Relaxed surfaces of F5Ca2Ba2As3Zn3 (P4/nmm)

Miller indices refer to the conventional cell with roughly a = 4.0 Å, c = 34.2 Å. A slab's termination, or an adsorbate's site, needn't be the most stable one. Unless it was free, the lattice is the bulk crystal's, which may come from another functional.

A (107) slab (24 As, 16 Ba, 16 Ca, 40 F and 24 Zn atoms), relaxed in r2SCAN with the first 54 atoms held:
120
Lattice="4.0411 0 0 0 44.5082 0 0 0 27.3223" pbc="T T F"
Zn 1.01 6.202 11.321
F 3.031 28.456 11.321
F 1.01 31.788 11.447
As 3.031 12.897 11.598
Ba 3.031 19.238 11.584
F 3.031 35.12 11.572
Zn 3.031 41.539 11.622
As 1.01 3.725 11.899
Ca 1.01 22.818 11.914
Ba 1.01 10.145 11.95
As 1.01 16.556 11.993
Ca 3.031 26.147 12.038
Ca 1.01 29.481 12.165
As 3.031 39.072 12.209
Ba 3.031 0.974 12.252
As 3.031 7.395 12.303
Ca 3.031 32.81 12.288
Zn 1.01 14.089 12.58
F 1.01 20.508 12.63
Ba 1.01 36.39 12.618
As 1.01 42.731 12.604
F 3.031 23.839 12.755
Zn 3.031 4.918 12.881
F 1.01 27.172 12.881
F 3.031 30.504 13.007
F 1.01 33.835 13.132
Zn 1.01 40.254 13.182
Zn 3.031 12.805 14.14
F 3.031 19.224 14.19
F 1.01 22.555 14.315
Zn 1.01 3.633 14.441
F 3.031 25.888 14.441
F 1.01 29.22 14.567
As 3.031 10.328 14.718
Ba 3.031 16.67 14.704
F 3.031 32.551 14.692
Zn 3.031 38.97 14.742
As 1.01 1.157 15.019
Ca 1.01 20.249 15.034
Ba 1.01 7.577 15.07
As 1.01 13.987 15.113
Ca 3.031 23.579 15.157
Ca 1.01 26.912 15.285
As 3.031 36.504 15.329
As 3.031 4.826 15.423
Ca 3.031 30.242 15.408
Ba 3.031 42.914 15.372
Zn 1.01 11.521 15.7
F 1.01 17.94 15.75
Ba 1.01 33.821 15.738
As 1.01 40.163 15.724
F 3.031 21.271 15.875
Zn 3.031 2.349 16.001
F 1.01 24.603 16.001
F 3.031 24.385 7.916
Zn 3.031 17.978 8.157
F 1.01 27.507 8.241
As 3.031 15.514 8.373
Ba 3.031 21.849 8.435
F 3.031 30.785 8.37
Zn 1.01 8.841 8.457
F 1.01 34.119 8.513
F 3.031 37.491 8.521
As 1.01 19.23 8.626
As 1.01 6.35 8.718
Zn 3.031 44.188 8.788
As 3.031 10.081 8.929
Ba 1.01 12.838 8.943
Ca 1.01 25.337 8.902
Ca 3.031 28.596 9.045
As 3.031 41.691 9.032
Ba 3.031 3.72 9.234
Ca 1.01 31.912 9.171
As 1.01 0.923 9.265
Ca 3.031 35.27 9.293
Ba 1.01 38.939 9.327
Zn 1.01 16.587 9.422
F 1.01 23.057 9.47
Zn 3.031 7.453 9.722
F 3.031 26.302 9.748
F 1.01 29.615 9.862
F 3.031 32.939 9.98
F 1.01 36.348 10.036
Zn 1.01 42.781 10.003
Zn 3.031 15.387 10.967
F 3.031 21.828 11.002
F 1.01 25.081 11.226
F 3.031 27.979 16.096
F 1.01 31.231 16.321
Zn 1.01 37.672 16.355
Zn 3.031 10.278 17.32
F 3.031 16.711 17.286
F 1.01 20.12 17.343
F 3.031 23.444 17.461
Zn 1.01 1.098 17.6
F 1.01 26.758 17.574
F 3.031 30.002 17.853
Zn 3.031 36.473 17.9
Ba 3.031 14.121 17.996
Ca 1.01 17.789 18.029
Ba 1.01 4.832 18.088
As 3.031 7.628 18.057
Ca 3.031 21.147 18.151
As 1.01 11.369 18.291
Ca 1.01 24.463 18.278
Ca 3.031 27.723 18.42
Ba 3.031 40.221 18.379
As 1.01 42.979 18.394
Zn 1.01 8.872 18.535
As 3.031 2.202 18.604
As 3.031 33.829 18.696
F 1.01 15.569 18.801
F 3.031 18.941 18.809
Ba 1.01 31.211 18.888
As 1.01 37.545 18.949
Zn 3.031 44.218 18.865
F 1.01 22.275 18.952
F 3.031 25.553 19.081
Zn 1.01 35.082 19.165
F 1.01 28.674 19.406

A (001) slab (12 As, 8 Ba, 8 Ca, 20 F and 12 Zn atoms), relaxed in r2SCAN with the first 46 atoms held:
60
Lattice="5.715 0 0 0 5.715 0 0 0 50.1626" pbc="T T F"
As 4.286 0 12.876
As 1.429 2.857 12.876
Ba 1.429 0 14.687
Ba 4.286 2.857 14.687
F 0 1.429 16.332
F 2.857 1.429 16.332
F 0 4.286 16.332
F 2.857 4.286 16.332
Ca 4.286 0 17.66
Ca 1.429 2.857 17.66
F 0 1.429 18.984
F 2.857 1.429 18.984
F 0 4.286 18.984
F 2.857 4.286 18.984
Ca 1.429 0 20.309
Ca 4.286 2.857 20.309
F 0 1.429 21.637
F 2.857 1.429 21.637
F 0 4.286 21.637
F 2.857 4.286 21.637
Ca 4.286 0 22.964
Ca 1.429 2.857 22.964
F 0 1.429 24.29
F 2.857 1.429 24.29
F 0 4.286 24.29
F 2.857 4.286 24.29
Ca 1.429 0 25.613
Ca 4.286 2.857 25.613
F 0 1.429 26.941
F 2.857 1.429 26.941
F 0 4.286 26.941
F 2.857 4.286 26.941
Ba 4.286 0 28.586
Ba 1.429 2.857 28.586
As 1.429 0 30.397
As 4.286 2.857 30.397
Zn 0 1.429 31.929
Zn 2.857 1.429 31.929
Zn 0 4.286 31.929
Zn 2.857 4.286 31.929
As 4.286 0 33.473
As 1.429 2.857 33.473
Ba 1.429 0 35.374
Ba 4.286 2.857 35.374
As 4.286 0 37.273
As 1.429 2.857 37.273
Ba 4.286 0 8.507
As 1.429 0 9.805
As 4.286 2.857 9.805
Zn 0.028 1.457 11.344
Zn 2.829 1.457 11.344
Zn 0.028 4.258 11.344
Zn 2.829 4.258 11.344
Zn 2.887 1.399 38.819
Zn 5.686 1.399 38.819
Zn 2.887 4.316 38.819
Zn 5.686 4.316 38.819
As 1.429 0 40.356
As 4.286 2.857 40.356
Ba 1.429 2.857 41.653
